Relaxed structures from a DFT study of interstitial F next to interstitial F in GaN (P63mc)

They can include metastable forms and reference structures, such as a clean host or a free molecule. Learned potentials proposed many of the starting structures, and made any amorphous part.

A periodic cell (F2Ga150N150, charge -2), relaxed in DD-r2SCAN (18.4% exact exchange):
302
Lattice="15.8551 0 0 -7.9275 13.7309 0 0 0 15.4707" pbc="T T T"
Ga 3.157 1.834 0.001
Ga 6.341 1.831 0.001
Ga 9.523 1.837 0.001
Ga -0.038 1.902 0.024
Ga 12.705 1.873 0.004
Ga 7.935 4.574 0.003
Ga 11.145 4.575 0.004
Ga -3.129 7.255 0.024
Ga 3.175 7.326 -0.002
Ga 6.348 7.324 0.001
Ga -4.746 10.058 0.002
Ga -1.59 10.057 0.001
Ga 4.76 10.075 0.001
Ga 7.932 10.072 0.003
Ga -6.347 12.831 0.002
Ga -3.174 12.814 0.004
Ga -0.001 12.815 0.001
Ga 3.172 12.824 0.003
F -1.578 3.162 0.874
F -2.807 5.291 0.874
N 3.179 1.826 1.948
N 6.335 1.829 1.945
N 9.487 1.816 1.949
N 1.569 4.562 1.925
N 4.746 4.577 1.941
N 7.903 4.575 1.946
N -0.021 7.317 1.925
N 3.157 7.316 1.944
N 6.336 7.323 1.945
N 9.511 7.32 1.944
N -4.768 10.083 1.945
N -1.586 10.079 1.948
N 1.58 10.061 1.941
N 4.753 10.065 1.945
N 7.924 10.067 1.947
N -6.337 12.8 1.945
N -3.172 12.815 1.949
N -0.005 12.811 1.945
N 3.156 12.796 1.946
N 6.338 12.816 1.944
N 0.059 1.781 1.99
N 12.619 1.794 1.978
N 11.034 4.54 1.978
N -3.185 7.4 1.99
Ga 1.607 0.889 2.601
Ga 4.756 0.915 2.58
Ga 7.917 0.91 2.579
Ga 11.071 0.898 2.595
Ga 14.261 0.937 2.577
Ga 9.484 3.647 2.595
Ga 3.157 3.661 2.572
Ga 6.328 3.661 2.577
Ga 12.674 3.656 2.645
Ga 1.553 6.39 2.572
Ga 4.747 6.406 2.574
Ga 7.928 6.404 2.573
Ga 11.112 6.391 2.577
Ga -0.008 9.143 2.572
Ga 3.164 9.148 2.574
Ga 9.514 9.149 2.575
Ga -3.184 9.186 2.601
Ga 6.339 9.153 2.576
Ga -4.76 11.899 2.579
Ga -1.586 11.9 2.58
Ga 1.578 11.889 2.577
Ga 4.753 11.903 2.573
Ga 7.924 11.904 2.575
Ga 0.021 3.616 2.674
Ga -1.615 6.449 2.674
N -1.549 4.598 2.865
N 1.613 0.879 4.544
N 4.759 0.912 4.527
N 7.916 0.909 4.526
N 11.069 0.884 4.541
N 14.267 0.908 4.535
N 3.198 3.659 4.52
N 6.336 3.657 4.522
N 9.471 3.652 4.541
N 1.582 6.406 4.524
N 4.757 6.408 4.52
N 7.919 6.408 4.521
N 11.091 6.41 4.535
N -3.189 9.197 4.544
N 0.011 9.179 4.52
N 3.171 9.154 4.52
N 6.339 9.153 4.522
N 9.507 9.157 4.523
N -4.756 11.901 4.526
N -1.588 11.905 4.527
N 1.578 11.897 4.522
N 4.752 11.893 4.521
N 7.927 11.895 4.523
N 0.128 3.58 4.643
N 12.574 3.598 4.626
N -1.593 6.56 4.643
Ga -1.577 4.583 4.901
Ga 3.167 7.321 5.146
Ga 9.509 7.322 5.149
Ga 6.339 12.813 5.149
Ga 0.022 1.789 5.188
Ga 3.173 1.83 5.157
Ga 6.339 1.829 5.158
Ga 9.503 1.825 5.16
Ga 12.661 1.803 5.178
Ga 1.621 4.573 5.189
Ga 4.762 4.577 5.153
Ga 7.911 4.577 5.159
Ga 11.063 4.572 5.178
Ga 6.339 7.324 5.153
Ga -3.197 7.364 5.188
Ga 0.013 7.356 5.189
Ga -4.769 10.081 5.166
Ga -1.586 10.072 5.157
Ga 1.588 10.075 5.153
Ga 4.755 10.067 5.153
Ga 7.924 10.068 5.154
Ga -6.338 12.799 5.166
Ga -3.173 12.815 5.159
Ga -0.003 12.814 5.158
Ga 3.163 12.801 5.159
N -1.583 4.579 7.027
N 0.005 1.801 7.129
N 3.176 1.829 7.104
N 6.34 1.83 7.105
N 9.503 1.825 7.104
N 12.678 1.803 7.122
N 1.612 4.588 7.127
N 4.762 4.579 7.1
N 7.915 4.581 7.104
N 11.072 4.587 7.122
N -3.195 7.343 7.129
N 0.023 7.342 7.127
N 3.182 7.33 7.093
N 6.34 7.325 7.1
N 9.498 7.331 7.097
N -4.765 10.076 7.111
N -1.585 10.075 7.104
N 1.59 10.074 7.1
N 4.757 10.067 7.1
N 7.924 10.068 7.102
N -6.341 12.805 7.111
N -3.173 12.815 7.107
N -0.002 12.815 7.105
N 3.167 12.803 7.104
N 6.341 12.799 7.097
Ga 1.593 0.908 7.739
Ga 4.756 0.915 7.739
Ga 7.924 0.914 7.74
Ga 11.088 0.907 7.729
Ga 14.269 0.9 7.728
Ga -0.016 3.669 7.67
Ga 3.181 3.658 7.737
Ga 6.34 3.662 7.739
Ga 9.501 3.657 7.729
Ga 12.7 3.671 7.665
Ga -1.587 6.391 7.67
Ga 1.599 6.416 7.731
Ga 4.758 6.408 7.731
Ga 7.924 6.409 7.734
Ga 11.084 6.416 7.728
Ga -3.174 9.164 7.739
Ga 0.001 9.165 7.737
Ga 3.172 9.155 7.731
Ga 6.341 9.154 7.734
Ga 9.509 9.155 7.737
Ga -4.758 11.9 7.746
Ga -1.587 11.901 7.739
Ga 1.584 11.899 7.739
Ga 4.755 11.897 7.734
Ga 7.926 11.897 7.737
N 0.009 3.659 9.638
N 12.677 3.658 9.634
N -1.583 6.417 9.638
N 1.599 0.908 9.678
N 4.759 0.914 9.684
N 7.923 0.913 9.684
N 11.08 0.904 9.667
N 14.274 0.898 9.662
N 3.188 3.654 9.675
N 6.341 3.66 9.683
N 9.494 3.652 9.667
N 1.603 6.419 9.664
N 4.761 6.409 9.677
N 7.925 6.408 9.68
N 11.085 6.421 9.662
N -3.171 9.17 9.678
N 0.002 9.173 9.675
N 3.174 9.158 9.677
N 6.343 9.155 9.681
N 9.512 9.158 9.683
N -4.756 11.901 9.69
N -1.586 11.904 9.684
N 1.584 11.901 9.683
N 4.755 11.899 9.68
N 7.93 11.898 9.683
Ga -1.585 4.578 10.244
Ga 0.001 1.827 10.273
Ga 3.173 1.829 10.318
Ga 6.341 1.831 10.319
Ga 9.511 1.83 10.315
Ga 12.682 1.817 10.253
Ga 1.595 4.581 10.264
Ga 4.76 4.578 10.316
Ga 7.927 4.577 10.317
Ga 11.085 4.582 10.253
Ga -3.174 7.327 10.273
Ga 0.008 7.33 10.264
Ga 3.178 7.328 10.312
Ga 6.344 7.324 10.316
Ga 9.511 7.326 10.316
Ga -4.756 10.07 10.322
Ga -1.586 10.072 10.318
Ga 1.588 10.072 10.316
Ga 4.758 10.072 10.316
Ga 7.929 10.07 10.319
Ga -6.342 12.816 10.322
Ga -3.171 12.816 10.321
Ga -0.001 12.816 10.319
Ga 3.17 12.816 10.317
Ga 6.343 12.813 10.316
N 0.003 1.817 12.209
N 12.681 1.787 12.178
N -1.587 4.577 12.189
N 1.62 4.596 12.196
N 11.059 4.597 12.178
N -3.182 7.333 12.209
N 0.033 7.344 12.196
N 3.17 1.832 12.26
N 6.341 1.831 12.263
N 9.514 1.832 12.258
N 4.764 4.581 12.258
N 7.924 4.579 12.258
N 3.185 7.332 12.253
N 6.346 7.326 12.259
N 9.509 7.329 12.255
N -4.755 10.07 12.265
N -1.586 10.069 12.26
N 1.592 10.074 12.258
N 4.761 10.072 12.259
N 7.93 10.071 12.261
N -6.341 12.817 12.265
N -3.171 12.816 12.264
N -0.001 12.816 12.263
N 3.17 12.812 12.258
N 6.345 12.81 12.255
Ga 12.631 3.631 12.728
Ga 0.037 3.661 12.777
Ga -1.568 6.441 12.777
Ga 1.575 0.923 12.902
Ga 4.754 0.917 12.899
Ga 7.932 0.918 12.898
Ga 11.107 0.918 12.896
Ga 14.269 0.923 12.877
Ga 3.173 3.667 12.885
Ga 6.345 3.663 12.897
Ga 9.519 3.668 12.896
Ga 1.592 6.412 12.867
Ga 4.762 6.411 12.894
Ga 7.933 6.408 12.896
Ga 11.104 6.404 12.877
Ga -3.17 9.142 12.902
Ga 0.005 9.153 12.885
Ga 3.176 9.158 12.894
Ga 6.345 9.156 12.896
Ga 9.515 9.153 12.898
Ga -4.757 11.9 12.901
Ga -1.586 11.898 12.899
Ga 1.588 11.903 12.897
Ga 4.759 11.905 12.896
Ga 7.928 11.903 12.899
N 12.563 3.592 14.593
N 0.082 3.691 14.676
N -1.52 6.465 14.676
N 1.57 0.929 14.841
N 4.753 0.915 14.841
N 7.925 0.915 14.839
N 11.098 0.909 14.836
N 14.273 0.91 14.812
N 3.182 3.665 14.829
N 6.342 3.662 14.838
N 9.507 3.666 14.836
N 1.608 6.421 14.813
N 4.764 6.411 14.837
N 7.928 6.409 14.838
N 11.095 6.415 14.812
N -3.168 9.135 14.841
N 0.008 9.162 14.829
N 3.177 9.159 14.837
N 6.345 9.156 14.839
N 9.513 9.156 14.84
N -4.759 11.899 14.842
N -1.588 11.897 14.841
N 1.585 11.901 14.838
N 4.758 11.901 14.838
N 7.928 11.9 14.84
Ga -1.645 4.543 15.055
Ga 1.582 4.587 15.442
Ga 0.006 7.316 15.442
Ga 4.757 4.577 15.469
Ga 9.528 7.317 15.466
Ga 1.586 10.071 15.469
Ga 6.344 12.832 15.466

A periodic cell (F2Ga150N150, charge -1, net moment 1 μB), relaxed in r2SCAN:
302
Lattice="15.919 0 0 -7.9595 13.7863 0 0 0 15.5531" pbc="T T T"
Ga 3.175 1.839 0
Ga 6.367 1.838 0.001
Ga 9.558 1.842 0.002
Ga -0.028 1.902 0.019
Ga 12.751 1.876 0.004
Ga 7.965 4.593 0.003
Ga 11.184 4.59 0.004
Ga -3.143 7.297 0.019
Ga 6.374 7.354 0.001
Ga -4.767 10.102 0.002
Ga -1.596 10.102 0
Ga 4.78 10.116 0.001
Ga 7.963 10.113 0.003
Ga -6.371 12.879 0.002
Ga -3.186 12.866 0.003
Ga -0.001 12.867 0.001
Ga 3.184 12.874 0.003
F -1.569 3.209 0.915
F -2.782 5.31 0.915
N 1.579 4.581 1.936
N -0.02 7.35 1.936
N 0.064 1.781 2.002
N 3.193 1.833 1.957
N 6.363 1.837 1.954
N 9.528 1.825 1.96
N 12.674 1.806 1.994
N 4.768 4.596 1.951
N 7.937 4.594 1.957
N 11.085 4.559 1.994
N 3.17 7.345 1.953
N 9.55 7.35 1.954
N -3.202 7.438 2.002
N 6.362 7.352 1.954
N -4.789 10.124 1.955
N -1.592 10.121 1.957
N 1.588 10.103 1.951
N 4.772 10.106 1.954
N 7.955 10.108 1.956
N -6.362 12.849 1.955
N 3.171 12.85 1.957
N -3.185 12.867 1.957
N -0.004 12.864 1.954
N 6.364 12.868 1.954
Ga 1.623 0.884 2.614
Ga 4.779 0.918 2.594
Ga 7.949 0.913 2.593
Ga 11.112 0.898 2.609
Ga 14.32 0.93 2.592
Ga 3.18 3.673 2.584
Ga 6.355 3.675 2.591
Ga 9.517 3.661 2.609
Ga 1.567 6.42 2.584
Ga 4.769 6.433 2.588
Ga 7.958 6.431 2.589
Ga 11.149 6.423 2.592
Ga -3.2 9.236 2.614
Ga -0.005 9.19 2.584
Ga 3.179 9.186 2.588
Ga 6.365 9.19 2.591
Ga 9.55 9.188 2.59
Ga -4.778 11.948 2.594
Ga 1.584 11.939 2.591
Ga 4.772 11.949 2.589
Ga 7.956 11.949 2.59
Ga -1.592 11.952 2.594
Ga 0.066 3.603 2.678
Ga 12.693 3.652 2.669
N -1.533 4.63 2.709
Ga -1.623 6.528 2.678
N 4.776 0.916 4.549
N 7.949 0.913 4.549
N 3.188 3.674 4.543
N 6.359 3.672 4.546
N 1.585 6.43 4.545
N 4.773 6.433 4.542
N 7.952 6.432 4.544
N 0 9.196 4.543
N 3.181 9.19 4.542
N 6.364 9.189 4.545
N 9.548 9.192 4.546
N -4.776 11.948 4.55
N 1.584 11.943 4.546
N 4.771 11.943 4.544
N 7.958 11.945 4.546
N -1.595 11.95 4.549
N 1.607 0.9 4.569
N 11.121 0.901 4.565
N 14.322 0.915 4.557
N 0.049 3.64 4.646
N 12.683 3.647 4.641
N 9.524 3.667 4.565
N 11.137 6.432 4.557
N -1.599 6.494 4.647
N -3.193 9.214 4.569
Ga 0.008 1.805 5.213
Ga 3.187 1.836 5.189
Ga 6.364 1.836 5.187
Ga 9.538 1.831 5.192
Ga 12.718 1.813 5.208
Ga -1.598 4.592 5.16
Ga 1.611 4.597 5.212
Ga 4.774 4.595 5.181
Ga 7.944 4.595 5.187
Ga 11.113 4.594 5.208
Ga -3.209 7.377 5.213
Ga 0.011 7.369 5.212
Ga 3.181 7.352 5.175
Ga 6.364 7.352 5.182
Ga 9.544 7.353 5.18
Ga -4.786 10.118 5.194
Ga -1.593 10.114 5.189
Ga 1.59 10.11 5.181
Ga 4.773 10.108 5.182
Ga 7.956 10.108 5.183
Ga -6.366 12.856 5.194
Ga -3.186 12.866 5.188
Ga -0.004 12.865 5.187
Ga 3.176 12.855 5.187
Ga 6.364 12.862 5.18
N 3.187 1.837 7.141
N 6.365 1.838 7.142
N 9.541 1.833 7.142
N -1.594 4.595 7.135
N 4.777 4.597 7.134
N 7.948 4.598 7.139
N 3.19 7.357 7.128
N 6.365 7.354 7.136
N 9.539 7.358 7.134
N -4.784 10.114 7.146
N -1.592 10.114 7.141
N 1.593 10.111 7.134
N 4.775 10.108 7.136
N 7.956 10.108 7.138
N -6.368 12.859 7.146
N -3.186 12.866 7.143
N -0.002 12.866 7.142
N 3.18 12.856 7.139
N 6.366 12.855 7.134
N 0.002 1.82 7.159
N 12.729 1.819 7.157
N 1.606 4.601 7.157
N 11.123 4.6 7.157
N -3.199 7.365 7.159
N 0.011 7.363 7.157
Ga 1.599 0.911 7.78
Ga 4.776 0.918 7.782
Ga 7.954 0.917 7.783
Ga 11.131 0.909 7.774
Ga 14.326 0.904 7.773
Ga 0 3.673 7.757
Ga 3.193 3.672 7.778
Ga 6.364 3.676 7.78
Ga 9.536 3.671 7.774
Ga 12.729 3.673 7.755
Ga -1.595 6.436 7.757
Ga 1.603 6.44 7.773
Ga 4.776 6.434 7.773
Ga 7.955 6.435 7.777
Ga 11.129 6.441 7.773
Ga -3.188 9.202 7.78
Ga 0.001 9.202 7.778
Ga 3.184 9.192 7.773
Ga 6.366 9.19 7.777
Ga 9.546 9.192 7.78
Ga -4.777 11.948 7.787
Ga -1.594 11.95 7.782
Ga 1.589 11.946 7.78
Ga 4.774 11.944 7.777
Ga 7.957 11.944 7.78
N 1.602 0.912 9.727
N 4.777 0.917 9.734
N 7.955 0.917 9.735
N 11.127 0.908 9.719
N 14.331 0.904 9.714
N 0.009 3.673 9.711
N 3.198 3.67 9.724
N 6.366 3.675 9.732
N 9.533 3.668 9.719
N 12.725 3.671 9.71
N -1.591 6.444 9.711
N 1.607 6.443 9.713
N 4.779 6.434 9.727
N 7.958 6.434 9.73
N 11.132 6.445 9.714
N -3.185 9.204 9.727
N 0.001 9.207 9.724
N 3.186 9.194 9.727
N 6.368 9.192 9.73
N 9.55 9.194 9.733
N -4.775 11.949 9.738
N 1.59 11.948 9.732
N 4.775 11.947 9.73
N 7.961 11.946 9.733
N -1.593 11.951 9.734
Ga 0.002 1.827 10.341
Ga 12.731 1.817 10.324
Ga -1.593 4.596 10.323
Ga 1.607 4.602 10.331
Ga 11.123 4.603 10.324
Ga -3.193 7.36 10.341
Ga 0.013 7.363 10.331
Ga 3.185 1.836 10.374
Ga 6.367 1.838 10.375
Ga 9.549 1.837 10.373
Ga 4.779 4.597 10.371
Ga 7.956 4.595 10.373
Ga 3.192 7.358 10.368
Ga 6.369 7.354 10.371
Ga 9.548 7.356 10.373
Ga -4.777 10.111 10.377
Ga -1.593 10.113 10.374
Ga 1.594 10.113 10.371
Ga 4.777 10.112 10.371
Ga 7.96 10.111 10.374
Ga -6.367 12.867 10.377
Ga -3.184 12.868 10.376
Ga -0.001 12.867 10.375
Ga 3.182 12.865 10.373
Ga 6.368 12.863 10.373
N 0.003 1.822 12.282
N 3.183 1.839 12.324
N 6.367 1.838 12.326
N 9.553 1.84 12.324
N 12.732 1.794 12.254
N -1.594 4.595 12.271
N 1.628 4.615 12.267
N 4.783 4.599 12.322
N 7.956 4.597 12.323
N 11.103 4.616 12.254
N -3.197 7.364 12.282
N 0.035 7.375 12.267
N 3.198 7.361 12.317
N 6.372 7.356 12.323
N 9.549 7.358 12.322
N -4.774 10.111 12.328
N -1.592 10.11 12.324
N 1.598 10.115 12.322
N 4.78 10.113 12.323
N 7.962 10.112 12.325
N -6.366 12.868 12.328
N -3.183 12.868 12.327
N 0 12.867 12.326
N 3.183 12.864 12.323
N 6.371 12.864 12.322
Ga 12.678 3.644 12.807
Ga 0.042 3.672 12.849
Ga -1.575 6.473 12.849
Ga 1.601 6.44 12.94
Ga 1.585 0.923 12.971
Ga 4.774 0.92 12.967
Ga 7.962 0.921 12.967
Ga 11.148 0.918 12.967
Ga 14.327 0.924 12.954
Ga 3.189 3.68 12.956
Ga 6.37 3.677 12.966
Ga 9.553 3.682 12.967
Ga 4.782 6.436 12.962
Ga 7.964 6.434 12.965
Ga 11.147 6.431 12.954
Ga -3.184 9.184 12.971
Ga 0.006 9.195 12.956
Ga 3.189 9.196 12.962
Ga 6.371 9.193 12.964
Ga 9.553 9.191 12.967
Ga -4.776 11.948 12.969
Ga -1.592 11.947 12.967
Ga 1.594 11.951 12.966
Ga 4.778 11.952 12.965
Ga 7.96 11.95 12.967
N 12.62 3.61 14.686
N 0.083 3.7 14.758
N -1.53 6.494 14.758
N 1.58 0.93 14.921
N 4.773 0.919 14.918
N 7.958 0.919 14.917
N 11.144 0.913 14.918
N 14.331 0.919 14.902
N 3.196 3.679 14.909
N 6.368 3.677 14.917
N 9.546 3.68 14.918
N 1.614 6.447 14.896
N 4.783 6.437 14.915
N 7.962 6.435 14.917
N 11.145 6.438 14.902
N -3.181 9.175 14.921
N 0.008 9.2 14.909
N 3.19 9.196 14.915
N 6.37 9.193 14.916
N 9.552 9.192 14.919
N -4.777 11.948 14.919
N -1.594 11.947 14.918
N 1.592 11.949 14.917
N 7.961 11.949 14.919
N 4.777 11.95 14.917
Ga -1.646 4.565 15.118
Ga 1.592 4.604 15.52
Ga 0.007 7.349 15.52
Ga 9.565 7.348 15.55
Ga 6.37 12.882 15.55
Ga 4.779 4.597 15.551
Ga 3.191 7.357 15.551
Ga 1.594 10.113 15.551

A periodic cell (F2Ga150N150, charge -2), relaxed in r2SCAN:
302
Lattice="15.919 0 0 -7.9595 13.7863 0 0 0 15.5531" pbc="T T T"
Ga 3.17 1.841 0.001
Ga 6.366 1.838 0.002
Ga 9.561 1.844 0.002
Ga -0.037 1.908 0.025
Ga 12.756 1.88 0.005
Ga 4.777 4.596 -0.001
Ga 7.967 4.592 0.004
Ga 11.189 4.593 0.004
Ga -3.142 7.286 0.025
Ga 3.188 7.356 -0.001
Ga 6.374 7.353 0.002
Ga -4.766 10.1 0.003
Ga -1.597 10.098 0.001
Ga 1.592 10.111 -0.001
Ga 4.779 10.116 0.002
Ga 7.964 10.113 0.004
Ga -6.372 12.882 0.003
Ga -3.187 12.866 0.004
Ga -0.001 12.867 0.002
Ga 3.184 12.876 0.004
F -1.58 3.178 0.885
F -2.814 5.315 0.885
N 1.575 4.581 1.934
N -0.021 7.346 1.934
N 0.061 1.786 2
N 3.192 1.833 1.957
N 6.361 1.837 1.954
N 9.526 1.824 1.958
N 12.67 1.801 1.988
N 4.765 4.596 1.95
N 7.935 4.593 1.955
N 11.078 4.558 1.988
N 3.17 7.345 1.953
N 9.549 7.35 1.953
N -3.199 7.432 2
N 6.362 7.352 1.954
N -4.788 10.124 1.954
N -1.593 10.12 1.957
N 1.586 10.102 1.95
N 4.772 10.106 1.954
N 7.955 10.108 1.956
N 3.169 12.847 1.955
N -6.362 12.851 1.954
N -3.185 12.867 1.958
N -0.005 12.863 1.954
N 6.363 12.868 1.953
Ga 1.614 0.891 2.616
Ga 4.775 0.919 2.595
Ga 7.949 0.913 2.593
Ga 11.115 0.901 2.61
Ga 14.319 0.94 2.592
Ga 3.17 3.675 2.586
Ga 6.353 3.676 2.591
Ga 9.521 3.662 2.61
Ga 1.559 6.415 2.587
Ga 4.766 6.432 2.588
Ga 7.96 6.43 2.588
Ga 11.157 6.417 2.592
Ga -3.197 9.225 2.616
Ga -0.009 9.18 2.586
Ga 3.177 9.184 2.588
Ga 6.365 9.19 2.59
Ga 9.552 9.186 2.589
Ga -4.779 11.947 2.594
Ga -1.593 11.949 2.595
Ga 1.584 11.937 2.591
Ga 4.772 11.951 2.588
Ga 7.956 11.952 2.589
Ga 0.021 3.629 2.688
Ga 12.723 3.67 2.661
Ga -1.623 6.476 2.688
N -1.557 4.616 2.89
N 4.779 0.915 4.549
N 7.948 0.913 4.549
N 3.211 3.674 4.542
N 6.361 3.672 4.545
N 1.588 6.432 4.548
N 4.776 6.434 4.543
N 7.951 6.434 4.544
N 0.011 9.216 4.542
N 3.184 9.191 4.543
N 6.365 9.19 4.545
N 9.546 9.194 4.546
N -4.775 11.949 4.549
N 1.585 11.945 4.545
N 4.771 11.941 4.544
N 7.959 11.943 4.546
N -1.594 11.953 4.549
N 1.62 0.882 4.568
N 11.114 0.887 4.564
N 14.325 0.913 4.558
N 12.622 3.612 4.65
N 9.509 3.667 4.564
N 11.136 6.435 4.558
N -3.203 9.234 4.568
N 0.13 3.593 4.666
N -1.599 6.588 4.666
Ga -1.583 4.601 4.93
Ga 0.023 1.796 5.217
Ga 3.186 1.837 5.185
Ga 6.364 1.837 5.186
Ga 9.541 1.833 5.188
Ga 12.712 1.81 5.207
Ga 1.627 4.59 5.217
Ga 4.781 4.595 5.181
Ga 7.942 4.596 5.187
Ga 11.107 4.59 5.207
Ga -3.209 7.394 5.217
Ga 0.013 7.387 5.217
Ga 3.179 7.351 5.174
Ga 6.365 7.353 5.181
Ga 9.547 7.352 5.178
Ga -4.788 10.123 5.194
Ga -1.592 10.113 5.185
Ga 1.594 10.116 5.181
Ga 4.774 10.108 5.181
Ga 7.956 10.108 5.183
Ga -6.363 12.851 5.194
Ga -3.186 12.866 5.187
Ga -0.003 12.866 5.186
Ga 3.175 12.853 5.187
Ga 6.364 12.865 5.178
N 3.189 1.836 7.14
N 6.366 1.838 7.142
N 9.541 1.833 7.141
N -1.59 4.597 7.062
N 4.781 4.597 7.137
N 7.947 4.599 7.14
N 3.195 7.359 7.129
N 6.366 7.355 7.136
N 9.536 7.361 7.133
N -4.785 10.116 7.148
N -1.591 10.116 7.14
N 1.596 10.114 7.137
N 4.776 10.108 7.136
N 7.956 10.108 7.138
N -6.367 12.857 7.148
N -3.186 12.867 7.144
N -0.002 12.866 7.142
N 3.18 12.855 7.14
N 6.366 12.851 7.133
N 0.004 1.809 7.166
N 12.73 1.811 7.16
N 1.618 4.607 7.164
N 11.116 4.605 7.16
N -3.208 7.372 7.166
N 0.022 7.371 7.164
Ga -0.017 3.684 7.712
Ga 12.751 3.686 7.709
Ga -1.594 6.416 7.713
Ga 1.599 0.912 7.781
Ga 4.776 0.918 7.781
Ga 7.956 0.918 7.782
Ga 11.133 0.911 7.772
Ga 14.326 0.903 7.771
Ga 3.194 3.673 7.779
Ga 6.365 3.676 7.781
Ga 9.539 3.672 7.772
Ga 1.605 6.442 7.773
Ga 4.777 6.434 7.773
Ga 7.956 6.435 7.776
Ga 11.129 6.442 7.771
Ga -3.187 9.201 7.781
Ga 0.002 9.202 7.779
Ga 3.185 9.192 7.773
Ga 6.366 9.191 7.776
Ga 9.547 9.192 7.779
Ga -4.777 11.948 7.788
Ga -1.593 11.949 7.781
Ga 1.59 11.947 7.781
Ga 4.774 11.945 7.776
Ga 7.958 11.945 7.779
N 1.605 0.911 9.729
N 4.778 0.917 9.735
N 7.955 0.917 9.735
N 11.125 0.908 9.718
N 14.332 0.902 9.713
N 0.009 3.674 9.689
N 3.201 3.669 9.725
N 6.367 3.675 9.733
N 9.532 3.667 9.718
N 12.728 3.673 9.686
N -1.59 6.443 9.689
N 1.61 6.444 9.715
N 4.78 6.435 9.728
N 7.958 6.434 9.73
N 11.13 6.447 9.713
N -3.184 9.207 9.729
N 0.001 9.21 9.725
N 3.186 9.195 9.728
N 6.368 9.192 9.731
N 9.55 9.194 9.733
N -4.775 11.949 9.74
N 1.59 11.949 9.733
N 4.775 11.947 9.73
N 7.961 11.946 9.733
N -1.593 11.952 9.735
Ga 0.001 1.834 10.329
Ga 12.733 1.824 10.31
Ga -1.591 4.596 10.301
Ga 1.602 4.6 10.319
Ga 11.129 4.601 10.31
Ga -3.187 7.356 10.329
Ga 0.008 7.36 10.319
Ga 3.186 1.837 10.374
Ga 6.367 1.838 10.375
Ga 9.55 1.838 10.371
Ga 4.779 4.597 10.372
Ga 7.958 4.595 10.372
Ga 3.191 7.357 10.368
Ga 6.37 7.353 10.371
Ga 9.549 7.355 10.372
Ga -4.776 10.111 10.378
Ga -1.593 10.113 10.374
Ga 1.594 10.113 10.372
Ga 4.777 10.112 10.371
Ga 7.96 10.111 10.374
Ga -6.367 12.868 10.378
Ga -3.184 12.868 10.377
Ga -0.001 12.867 10.375
Ga 3.183 12.867 10.372
Ga 6.368 12.864 10.372
N 12.732 1.794 12.243
N 11.103 4.615 12.243
N 0.003 1.824 12.274
N 3.183 1.839 12.325
N 6.367 1.838 12.327
N 9.553 1.839 12.322
N -1.594 4.595 12.254
N 1.627 4.614 12.259
N 4.783 4.599 12.322
N 7.956 4.597 12.323
N -3.195 7.363 12.274
N 0.033 7.374 12.259
N 3.198 7.361 12.317
N 6.372 7.356 12.323
N 9.548 7.359 12.319
N -4.774 10.111 12.329
N -1.592 10.11 12.325
N 1.598 10.115 12.322
N 4.78 10.113 12.323
N 7.962 10.112 12.325
N -6.366 12.869 12.329
N -3.183 12.868 12.328
N -0.001 12.868 12.327
N 3.183 12.864 12.323
N 6.371 12.862 12.319
Ga 12.682 3.646 12.798
Ga 0.038 3.675 12.846
Ga -1.574 6.468 12.846
Ga 14.326 0.926 12.947
Ga 1.599 6.438 12.936
Ga 11.149 6.43 12.947
Ga 1.582 0.926 12.971
Ga 4.773 0.921 12.969
Ga 7.963 0.922 12.968
Ga 11.151 0.921 12.965
Ga 3.186 3.682 12.955
Ga 6.37 3.678 12.967
Ga 9.557 3.683 12.965
Ga 4.781 6.436 12.963
Ga 7.964 6.434 12.965
Ga -3.183 9.179 12.971
Ga 0.005 9.191 12.955
Ga 3.188 9.195 12.963
Ga 6.371 9.193 12.965
Ga 9.553 9.19 12.968
Ga -4.777 11.948 12.97
Ga -1.592 11.946 12.969
Ga 1.594 11.951 12.967
Ga 4.778 11.953 12.965
Ga 7.96 11.951 12.968
N 12.615 3.608 14.672
N 0.084 3.704 14.753
N -1.526 6.493 14.753
N 1.577 0.932 14.919
N 4.772 0.919 14.919
N 7.957 0.918 14.917
N 11.143 0.912 14.914
N 14.331 0.913 14.891
N 3.195 3.68 14.906
N 6.367 3.676 14.916
N 9.545 3.68 14.914
N 1.615 6.447 14.891
N 4.783 6.437 14.915
N 7.96 6.435 14.916
N 11.14 6.441 14.891
N -3.181 9.172 14.919
N 0.008 9.199 14.906
N 3.19 9.196 14.915
N 6.37 9.193 14.916
N 9.551 9.193 14.918
N -4.778 11.948 14.919
N -1.594 11.946 14.919
N 1.591 11.949 14.916
N 4.777 11.949 14.916
N 7.961 11.948 14.918
Ga -1.649 4.563 15.134
Ga 1.588 4.605 15.525
Ga 0.006 7.345 15.525
Ga 9.567 7.347 15.549
Ga 6.37 12.884 15.549
